Trigonal Ti6In2N from first principles

Ti6In2N was modelled from Ti6Al2N (P-3m1; itself a constructed crystal) by replacing Al by In.

Structure relaxed by r2SCAN in our DFT code. Relaxed separately: the hybrid HSE06 (our DFT code), PBEsol (our DFT code) and the machine-learned potential PET-OMat-S.

Computing times, on virtual CPUs of a shared AMD EPYC server
Method | k-points | One run
r2SCAN (our DFT code) | 6×6×7 | 36 s on 1 CPU
r2SCAN (VASP) | 6×6×7 | not given
PBEsol (our DFT code) | 6×6×7 | 16 s on 1 CPU
r2SCAN+D3(BJ)-ATM (our DFT code) | 6×6×7 | 22 s on 1 CPU
HSE12s (our DFT code) | 6×6×7 | 40 s on 6 CPUs
HSE06 (our DFT code) | 6×6×7 | 41 s on 6 CPUs
PET-OMat-S | n/a | under 1 s on 1 CPU
One run is the wall time to compute the 9-atom cell from scratch, at fixed geometry with those k-points, plus any analysis of its bands, orbitals and charges, which differs between methods.

HSE06 tends to make a metal's bands too wide and its moments too large, so a GGA is often nearer to measurement. The density of states is a broadened average over interpolated bands, and can be 20% or more from the value at the Fermi level itself.

The crystal is trigonal (P-3m1). Its primitive cell in POSCAR format:
Ti6In2N
1.0
5.9324 0 0
-2.9662 5.1376 0
0 0 4.7924
N In Ti
1 2 6
Direct
0 0 0
0.3333 0.6667 0.7533
0.6667 0.3333 0.2467
0.1633 0.8367 0.2565
0.8367 0.1633 0.7435
0.1633 0.3266 0.2565
0.8367 0.6734 0.7435
0.6734 0.8367 0.2565
0.3266 0.1633 0.7435

Property | Method and value
Formation energy (eV/atom) | r2SCAN gives −0.659, HSE06 gives −0.605, PBEsol gives −0.644, PET-OMat-S gives −0.592
Volume per atom (Å³) | r2SCAN gives 16.23, HSE06 gives 16.09, PBEsol gives 15.81, PET-OMat-S gives 16.39
Density of states at E_F (states/eV per atom) | r2SCAN gives 1.08, HSE06 gives 0.82, PBEsol gives 1.21
Highest phonon at Γ (cm⁻¹) | PBEsol gives 575, PET-OMat-S gives 547

It has no band gap in r2SCAN, and the states at the Fermi level are mainly Ti d. It has none in HSE12s or HSE06 either.

At 0 K, PBEsol finds it unstable against strain.